Relaxed structures: I41/amd TiO2(101) on C2221 Y3TaO7(100)

4 cells of TiO2(101) on 1 of Y3TaO7(100), with [010] along [001]; the film is strained by +2.2% and −1.9% in the plane and +0.1% along its normal. The learned potential PET-MAD placed the film on the substrate, for up to three pairs of terminations. DFT then relaxed up to 6 Å on each side of the interface, with the rest of the substrate held and the rest of the film rigid, and the same atoms of each slab alone.

The interface (166 O, 10 Ta, 48 Ti and 30 Y atoms), relaxed in r2SCAN+rVV10:
254
Lattice="7.4245 0 0 0 10.4666 0 0 0 53.76" pbc="T T F"
O 3.774 9.032 6.908
Y 2.032 7.79 7.151
O 0.135 6.504 7.335
Y 5.387 7.5 7.265
O 3.511 6.337 7.403
O 4.539 3.683 7.913
O 1.843 4.64 8.807
O 5.846 8.801 8.782
Y 3.717 10.335 8.828
O 1.893 1.14 8.92
Ta 3.817 4.973 8.852
O 1.731 8.833 8.923
Ta 0.07 5.366 9.007
O 5.585 5.987 8.967
O 5.502 1.006 9.208
Y 7.42 10.43 9.331
O 7.055 3.767 9.892
Y 1.805 2.714 10.438
O 3.789 3.909 10.516
O 0.275 6.437 10.486
O 3.564 6.517 10.486
Y 5.551 7.633 10.698
Y 5.457 2.421 10.839
Y 1.97 7.976 10.969
O 3.978 9.224 11.116
O 0.203 1.313 11.176
O 7.219 9.139 11.189
O 3.346 1.372 11.385
Y 3.68 5.197 12.441
Ta 0 0 12.673
Ta 3.712 0 12.658
O 5.568 0.704 12.665
O 5.568 3.781 12.665
O 1.856 3.882 12.665
O 5.568 6.585 12.665
O 1.856 6.686 12.665
O 1.856 9.762 12.665
Y 0 5.233 12.86
O 0.308 1.335 14.038
O 7.117 9.132 14.038
O 3.524 1.288 14.189
O 3.9 9.179 14.189
Y 5.622 2.433 14.4
Y 1.802 8.034 14.4
Y 1.91 2.801 14.656
Y 5.515 7.666 14.656
O 7.236 3.945 14.867
O 0.188 6.521 14.867
O 4.02 3.898 15.019
O 3.405 6.568 15.019
Y 3.712 0 16.196
O 5.568 1.351 16.391
O 1.856 1.453 16.391
O 1.856 4.529 16.391
Ta 0 5.233 16.399
Ta 3.712 5.233 16.384
O 5.568 5.938 16.391
O 5.568 9.014 16.391
O 1.856 9.116 16.391
Y 0 0 16.586
O 7.117 3.898 17.763
O 0.308 6.568 17.763
O 3.9 3.945 17.915
O 3.524 6.521 17.915
Y 1.802 2.801 18.126
Y 5.622 7.666 18.126
Y 5.515 2.433 18.382
Y 1.91 8.034 18.382
O 0.188 1.288 18.593
O 7.236 9.179 18.593
O 3.405 1.335 18.744
O 4.02 9.132 18.744
Y 3.712 5.233 19.922
Ta 0.02 0.019 20.119
Ta 3.705 0.005 20.102
O 5.583 0.652 20.119
O 5.595 6.571 20.089
O 1.816 6.66 20.062
O 1.861 9.725 20.117
O 1.891 3.837 20.202
O 5.525 3.764 20.182
Y 0.02 5.161 20.285
O 0.36 1.339 21.447
O 3.523 1.283 21.606
O 3.947 9.125 21.605
O 7.202 9.16 21.602
Y 1.801 7.973 21.807
Y 5.629 2.361 21.93
Y 5.585 7.667 22.076
O 3.382 6.339 22.185
O 0.178 6.375 22.21
Y 1.914 2.704 22.389
O 7.235 3.821 22.492
O 4.072 3.632 22.991
O 5.694 1.035 23.601
O 5.505 5.983 23.607
Y 3.795 10.406 23.553
Ta 3.633 5.306 23.703
O 1.92 1.147 23.834
Ta 7.37 5.237 23.834
O 2.102 8.861 23.797
Y 0.09 10.37 23.805
O 1.81 4.589 23.968
O 5.587 8.77 24.014
O 0.422 6.818 24.747
O 3.573 6.31 25.337
O 6.342 4.777 25.585
Y 5.726 7.35 25.604
Y 2.005 7.936 25.74
O 0.435 9.881 25.938
O 4.04 8.714 26.479
O 5.905 2.489 26.947
O 2.12 2.615 27.013
O 0.165 7.776 27.087
Ti 5.963 4.232 27.301
Ti 0.256 9.687 27.691
Ti 2.165 4.181 27.819
O 4.042 4.654 27.759
O 0.336 4.764 27.867
O 5.786 6.375 28.048
Ti 4.037 9.628 28.01
O 2.168 9.992 27.965
O 5.867 10.039 27.977
O 2.219 6.388 28.101
O 4.008 1.095 28.396
O 0.31 1.085 28.456
Ti 2.143 1.451 28.534
Ti 5.88 1.549 28.548
Ti 0.292 6.634 28.555
Ti 4.033 6.394 28.679
O 5.904 3.272 29.341
O 4.035 8.293 29.291
O 2.186 3.291 29.388
O 0.34 8.443 29.376
O 5.846 1.034 30.516
O 2.193 1.061 30.507
O 0.29 6.233 30.452
O 4.028 6.155 30.46
Ti 5.886 2.849 31.187
Ti 0.316 8.085 31.192
Ti 2.172 2.831 31.297
Ti 4.03 8.091 31.272
O 0.323 3.256 31.441
O 4.025 3.27 31.441
O 2.189 8.483 31.402
O 5.872 8.478 31.395
O 2.175 4.773 31.932
O 5.882 4.774 31.932
O 4.025 9.942 31.916
O 0.323 9.975 31.928
Ti 0.317 5.152 32.104
Ti 4.029 5.152 32.104
Ti 2.173 10.385 32.104
Ti 5.886 10.385 32.104
O 2.174 1.753 32.84
O 5.886 1.753 32.84
O 0.318 6.987 32.84
O 4.03 6.987 32.84
O 0.317 4.811 34.011
O 4.03 4.811 34.011
O 2.174 10.045 34.011
O 5.886 10.045 34.011
Ti 2.173 1.413 34.747
Ti 5.886 1.413 34.747
Ti 0.317 6.646 34.747
Ti 4.029 6.646 34.747
O 0.317 1.822 34.921
O 4.03 1.822 34.921
O 2.174 7.056 34.921
O 5.886 7.056 34.921
O 2.173 3.312 35.451
O 5.886 3.312 35.451
O 0.317 8.545 35.451
O 4.029 8.545 35.451
Ti 0.317 3.722 35.624
Ti 4.029 3.722 35.624
Ti 2.173 8.955 35.624
Ti 5.886 8.955 35.624
O 2.174 0.323 36.361
O 5.886 0.323 36.361
O 0.318 5.557 36.361
O 4.03 5.557 36.361
O 0.317 3.382 37.531
O 4.03 3.382 37.531
O 2.174 8.615 37.531
O 5.886 8.615 37.531
Ti 0.317 5.216 38.268
Ti 4.029 5.216 38.268
Ti 2.173 10.45 38.268
Ti 5.886 10.45 38.268
O 0.317 0.392 38.441
O 4.03 0.392 38.441
O 2.174 5.626 38.441
O 5.886 5.626 38.441
O 2.173 1.882 38.971
O 5.886 1.882 38.971
O 0.317 7.115 38.971
O 4.029 7.115 38.971
Ti 0.317 2.292 39.145
Ti 4.029 2.292 39.145
Ti 2.173 7.526 39.145
Ti 5.886 7.526 39.145
O 0.318 4.127 39.881
O 4.03 4.127 39.881
O 2.174 9.36 39.881
O 5.886 9.36 39.881
O 0.317 1.952 41.052
O 4.03 1.952 41.052
O 2.174 7.185 41.052
O 5.886 7.185 41.052
Ti 0.317 3.786 41.788
Ti 4.029 3.786 41.788
Ti 2.173 9.02 41.788
Ti 5.886 9.02 41.788
O 2.174 4.196 41.962
O 5.886 4.196 41.962
O 0.317 9.429 41.962
O 4.03 9.429 41.962
O 2.174 0.454 42.454
O 5.886 0.454 42.454
O 0.318 5.687 42.454
O 4.03 5.687 42.454
Ti 0.32 0.9 42.607
Ti 4.032 0.9 42.607
Ti 2.176 6.133 42.607
Ti 5.888 6.133 42.607
O 0.316 2.649 43.406
O 4.029 2.649 43.406
O 2.172 7.883 43.406
O 5.885 7.883 43.406
O 0.318 0.417 44.508
O 4.03 0.417 44.508
O 2.174 5.651 44.508
O 5.886 5.651 44.508
Ti 0.312 2.271 45.45
Ti 4.024 2.271 45.45
O 2.172 2.71 45.459
O 5.884 2.71 45.459
Ti 2.168 7.504 45.45
Ti 5.88 7.504 45.45
O 0.316 7.944 45.459
O 4.028 7.944 45.459
Ti 2.171 4.697 46.013
Ti 5.883 4.697 46.013
Ti 0.315 9.93 46.013
Ti 4.027 9.93 46.013
O 0.316 4.15 46.261
O 4.028 4.15 46.261
O 2.172 9.383 46.261
O 5.884 9.383 46.261
O 0.314 1.081 46.863
O 4.026 1.081 46.863
O 2.17 6.314 46.863
O 5.882 6.314 46.863

The strained slab of I41/amd TiO2(101) alone (96 O and 48 Ti atoms), relaxed in r2SCAN+rVV10:
144
Lattice="7.4245 0 0 0 10.4666 0 0 0 33.6" pbc="T T F"
O 2.178 2.604 6.88
O 5.89 2.604 6.88
O 0.322 7.838 6.879
O 4.034 7.837 6.88
O 0.322 4.772 7.495
O 4.034 4.772 7.495
O 2.178 10.006 7.495
O 5.89 10.005 7.495
Ti 2.178 4.213 7.716
Ti 5.89 4.213 7.716
Ti 0.322 9.447 7.716
Ti 4.034 9.447 7.716
O 0.322 0.977 8.276
O 4.034 0.977 8.277
Ti 2.178 1.409 8.302
Ti 5.89 1.409 8.302
O 2.178 6.211 8.277
O 5.89 6.211 8.276
Ti 0.322 6.642 8.302
Ti 4.034 6.642 8.302
O 2.177 3.275 9.233
O 5.891 3.275 9.233
O 0.322 8.508 9.233
O 4.034 8.508 9.233
O 2.178 1.035 10.335
O 5.891 1.035 10.335
O 0.322 6.269 10.335
O 4.034 6.269 10.335
Ti 2.179 2.78 11.133
Ti 5.891 2.78 11.133
Ti 0.323 8.014 11.133
Ti 4.035 8.014 11.133
O 0.322 3.234 11.283
O 4.035 3.234 11.283
O 2.178 8.467 11.283
O 5.891 8.467 11.283
O 2.179 4.732 11.8
O 5.891 4.732 11.8
O 0.323 9.965 11.8
O 4.035 9.965 11.8
Ti 0.322 5.127 11.956
Ti 4.035 5.127 11.956
Ti 2.179 10.36 11.956
Ti 5.891 10.36 11.956
O 2.179 1.728 12.692
O 5.891 1.728 12.692
O 0.323 6.962 12.692
O 4.035 6.962 12.692
O 0.323 4.786 13.863
O 4.035 4.786 13.863
O 2.179 10.02 13.863
O 5.891 10.02 13.863
Ti 2.178 1.388 14.599
Ti 5.891 1.388 14.599
Ti 0.322 6.621 14.599
Ti 4.035 6.621 14.599
O 0.323 1.797 14.773
O 4.035 1.797 14.773
O 2.179 7.03 14.773
O 5.891 7.03 14.773
O 2.179 3.287 15.303
O 5.891 3.287 15.303
O 0.322 8.52 15.303
O 4.035 8.52 15.303
Ti 0.322 3.697 15.477
Ti 4.035 3.697 15.477
Ti 2.179 8.93 15.477
Ti 5.891 8.93 15.477
O 2.179 0.298 16.213
O 5.891 0.298 16.213
O 0.323 5.532 16.213
O 4.035 5.532 16.213
O 0.323 3.357 17.384
O 4.035 3.357 17.384
O 2.179 8.59 17.384
O 5.891 8.59 17.384
Ti 0.322 5.191 18.12
Ti 4.035 5.191 18.12
Ti 2.178 10.425 18.12
Ti 5.891 10.425 18.12
O 0.323 0.367 18.293
O 4.035 0.367 18.293
O 2.179 5.601 18.293
O 5.891 5.601 18.293
O 2.179 1.857 18.824
O 5.891 1.857 18.824
O 0.322 7.09 18.824
O 4.035 7.09 18.824
Ti 0.322 2.267 18.997
Ti 4.035 2.267 18.997
Ti 2.179 7.501 18.997
Ti 5.891 7.501 18.997
O 0.323 4.102 19.734
O 4.035 4.102 19.734
O 2.179 9.335 19.734
O 5.891 9.335 19.734
O 0.323 1.927 20.904
O 4.035 1.927 20.904
O 2.179 7.16 20.904
O 5.891 7.16 20.904
Ti 0.322 3.761 21.64
Ti 4.035 3.761 21.64
Ti 2.178 8.995 21.64
Ti 5.891 8.995 21.64
O 2.179 4.171 21.814
O 5.891 4.171 21.814
O 0.323 9.404 21.814
O 4.035 9.404 21.814
O 2.179 0.429 22.306
O 5.891 0.429 22.306
O 0.323 5.662 22.306
O 4.035 5.662 22.306
Ti 0.325 0.875 22.459
Ti 4.037 0.875 22.459
Ti 2.181 6.108 22.459
Ti 5.894 6.108 22.459
O 0.321 2.624 23.258
O 4.034 2.624 23.258
O 2.178 7.858 23.258
O 5.89 7.858 23.258
O 0.323 0.392 24.36
O 4.035 0.392 24.36
O 2.179 5.626 24.36
O 5.891 5.626 24.36
Ti 0.317 2.246 25.303
Ti 4.029 2.246 25.303
O 2.177 2.685 25.311
O 5.889 2.685 25.311
Ti 2.173 7.479 25.303
Ti 5.886 7.479 25.303
O 0.321 7.919 25.311
O 4.033 7.919 25.311
Ti 2.176 4.672 25.865
Ti 5.889 4.672 25.865
Ti 0.32 9.905 25.865
Ti 4.032 9.905 25.865
O 0.321 4.125 26.114
O 4.033 4.125 26.114
O 2.177 9.358 26.114
O 5.889 9.358 26.114
O 0.319 1.056 26.715
O 4.031 1.056 26.715
O 2.175 6.289 26.715
O 5.887 6.289 26.715

The interface (166 O, 10 Ta, 48 Ti and 30 Y atoms), relaxed in r2SCAN+rVV10:
254
Lattice="7.4245 0 0 0 10.4666 0 0 0 53.76" pbc="T T F"
O 0.413 5.611 7.044
Y 1.815 3.129 7.256
O 3.755 4.042 7.334
Y 1.049 7.57 7.644
O 2.961 6.764 7.797
O 7.152 3.184 8.039
O 2.068 1.515 8.553
Ta 7.239 4.912 8.736
Ta 3.649 5.288 8.738
O 5.766 9.066 8.658
O 5.527 5.796 8.819
O 1.768 9.242 8.878
O 1.812 4.465 8.987
O 5.461 1.238 9.141
Y 3.767 0.017 9.153
Y 7.32 0.109 9.205
O 0.408 6.809 9.572
Y 5.638 7.654 10.32
O 3.895 3.985 10.355
O 3.587 6.558 10.43
Y 1.843 2.89 10.622
O 7.234 4.229 10.597
Y 5.589 2.62 10.78
Y 1.926 7.981 10.822
O 0.251 1.337 11.067
O 4.019 9.2 11.079
O 7.191 9.176 11.084
O 3.355 1.291 11.172
Y 3.76 5.263 12.343
Ta 0 0 12.587
Ta 3.712 0 12.572
O 5.568 0.704 12.58
O 5.568 3.781 12.58
O 1.856 3.882 12.58
O 5.568 6.585 12.58
O 1.856 6.686 12.58
O 1.856 9.762 12.58
Y 0 5.233 12.774
O 0.308 1.335 13.952
O 7.117 9.132 13.952
O 3.524 1.288 14.103
O 3.9 9.179 14.103
Y 5.622 2.433 14.314
Y 1.802 8.034 14.314
Y 1.91 2.801 14.57
Y 5.515 7.666 14.57
O 7.236 3.945 14.782
O 0.188 6.521 14.782
O 4.02 3.898 14.933
O 3.405 6.568 14.933
Y 3.712 0 16.11
O 5.568 1.351 16.305
O 1.856 1.453 16.305
O 1.856 4.529 16.305
Ta 0 5.233 16.313
Ta 3.712 5.233 16.298
O 5.568 5.938 16.305
O 5.568 9.014 16.305
O 1.856 9.116 16.305
Y 0 0 16.5
O 7.117 3.898 17.678
O 0.308 6.568 17.678
O 3.9 3.945 17.829
O 3.524 6.521 17.829
Y 1.802 2.801 18.04
Y 5.622 7.666 18.04
Y 5.515 2.433 18.296
Y 1.91 8.034 18.296
O 0.188 1.288 18.507
O 7.236 9.179 18.507
O 3.405 1.335 18.659
O 4.02 9.132 18.659
Y 3.712 5.233 19.836
O 5.577 0.629 19.923
O 1.83 3.82 19.94
Y 0.03 5.165 19.934
Ta 3.743 0.026 20.013
Ta 7.421 0.043 20.016
O 5.601 6.577 20.015
O 1.846 6.655 20.022
O 5.604 3.704 20.068
O 1.857 9.809 20.057
O 0.179 1.36 21.5
O 3.97 9.232 21.542
O 7.112 9.215 21.452
O 3.613 1.38 21.58
Y 1.847 8.035 21.769
O 0.006 4.198 21.925
O 3.731 4.261 21.885
Y 5.55 7.673 22.006
Y 1.889 2.801 22.127
Y 5.545 2.777 22.083
O 0.211 6.703 22.442
O 3.474 6.742 22.492
Y 0.085 0.006 23.436
Y 3.593 0.017 23.454
Ta 0.034 5.183 23.614
Ta 3.676 5.19 23.604
O 1.824 9.173 23.58
O 5.564 5.899 23.651
O 1.832 1.352 23.766
O 1.856 4.708 23.91
O 5.613 8.834 23.917
O 5.565 1.064 24.061
O 4.26 3.448 24.092
O 6.82 3.483 24.133
Y 5.576 7.36 25.373
Y 5.542 2.618 25.554
O 3.737 6.035 25.568
O 7.397 6.033 25.57
O 3.841 3.628 26.853
O 7.259 3.625 26.857
O 1.843 8.91 26.896
O 5.551 8.889 26.977
Ti 0.025 5.422 27.315
Ti 3.666 5.429 27.308
O 3.718 0.625 27.395
O 7.389 0.623 27.409
O 5.56 5.972 27.531
O 1.845 5.856 27.631
Ti 1.844 0.08 27.663
Ti 5.553 0.076 27.786
O 5.551 2.064 28.168
O 1.842 2.093 28.288
O 3.703 7.319 28.314
O 7.41 7.324 28.313
Ti 0.011 2.592 28.437
Ti 3.67 2.598 28.438
Ti 1.842 7.745 28.377
Ti 5.554 7.689 28.552
O 0.017 4.352 29.188
O 3.673 4.352 29.188
O 1.848 9.673 29.229
O 5.55 9.656 29.319
O 3.764 2.169 30.36
O 7.342 2.169 30.359
O 5.556 7.449 30.408
O 1.843 7.469 30.372
Ti 3.7 4.022 31.065
Ti 7.41 4.023 31.064
Ti 1.843 9.226 31.151
Ti 5.555 9.278 31.231
O 1.843 4.44 31.289
O 5.555 4.46 31.268
O 3.692 9.662 31.312
O 7.417 9.662 31.309
O 1.842 0.706 31.804
O 3.699 5.933 31.802
O 7.41 5.933 31.802
O 5.554 0.663 31.868
Ti 3.698 1.1 31.985
Ti 7.41 1.1 31.985
Ti 1.842 6.333 31.985
Ti 5.554 6.333 31.985
O 3.698 2.935 32.721
O 7.411 2.935 32.721
O 1.842 8.168 32.721
O 5.554 8.168 32.721
O 3.698 0.76 33.892
O 7.41 0.76 33.892
O 1.842 5.993 33.892
O 5.554 5.993 33.892
Ti 3.698 2.594 34.628
Ti 7.41 2.594 34.628
Ti 1.842 7.827 34.628
Ti 5.554 7.827 34.628
O 1.842 3.004 34.802
O 5.554 3.004 34.802
O 3.698 8.237 34.802
O 7.41 8.237 34.802
O 3.698 4.494 35.332
O 7.41 4.494 35.332
O 1.842 9.727 35.332
O 5.554 9.727 35.332
Ti 1.842 4.904 35.506
Ti 5.554 4.904 35.506
Ti 3.698 10.137 35.506
Ti 7.41 10.137 35.506
O 3.698 1.505 36.242
O 7.411 1.505 36.242
O 1.842 6.738 36.242
O 5.554 6.738 36.242
O 1.842 4.563 37.413
O 5.554 4.563 37.413
O 3.698 9.796 37.413
O 7.41 9.796 37.413
Ti 3.698 1.164 38.149
Ti 7.41 1.164 38.149
Ti 1.842 6.398 38.149
Ti 5.554 6.398 38.149
O 1.842 1.574 38.323
O 5.554 1.574 38.323
O 3.698 6.807 38.323
O 7.41 6.807 38.323
O 3.698 3.064 38.853
O 7.41 3.064 38.853
O 1.842 8.297 38.853
O 5.554 8.297 38.853
Ti 1.842 3.474 39.026
Ti 5.554 3.474 39.026
Ti 3.698 8.707 39.026
Ti 7.41 8.707 39.026
O 3.698 0.075 39.763
O 7.411 0.075 39.763
O 1.842 5.308 39.763
O 5.554 5.308 39.763
O 1.842 3.133 40.933
O 5.554 3.133 40.933
O 3.698 8.367 40.933
O 7.41 8.367 40.933
Ti 1.842 4.968 41.67
Ti 5.554 4.968 41.67
Ti 3.698 10.201 41.67
Ti 7.41 10.201 41.67
O 1.842 0.144 41.843
O 5.554 0.144 41.843
O 3.698 5.377 41.843
O 7.41 5.377 41.843
O 3.699 1.636 42.335
O 7.411 1.636 42.335
O 1.843 6.869 42.335
O 5.555 6.869 42.335
Ti 1.845 2.081 42.488
Ti 5.557 2.081 42.488
Ti 3.701 7.314 42.488
Ti 7.413 7.314 42.488
O 1.841 3.831 43.287
O 5.553 3.831 43.287
O 3.697 9.064 43.287
O 7.409 9.064 43.287
O 1.842 1.599 44.389
O 5.554 1.599 44.389
O 3.698 6.832 44.389
O 7.41 6.832 44.389
Ti 1.837 3.453 45.332
Ti 5.549 3.453 45.332
O 3.696 3.892 45.34
O 7.409 3.892 45.34
Ti 3.693 8.686 45.332
Ti 7.405 8.686 45.332
O 1.84 9.125 45.34
O 5.552 9.125 45.34
Ti 1.84 0.645 45.894
Ti 5.552 0.645 45.894
Ti 3.696 5.878 45.894
Ti 7.408 5.878 45.894
O 3.696 0.098 46.143
O 7.409 0.098 46.143
O 1.84 5.331 46.143
O 5.552 5.331 46.143
O 1.838 2.263 46.744
O 5.55 2.263 46.744
O 3.694 7.496 46.744
O 7.406 7.496 46.744
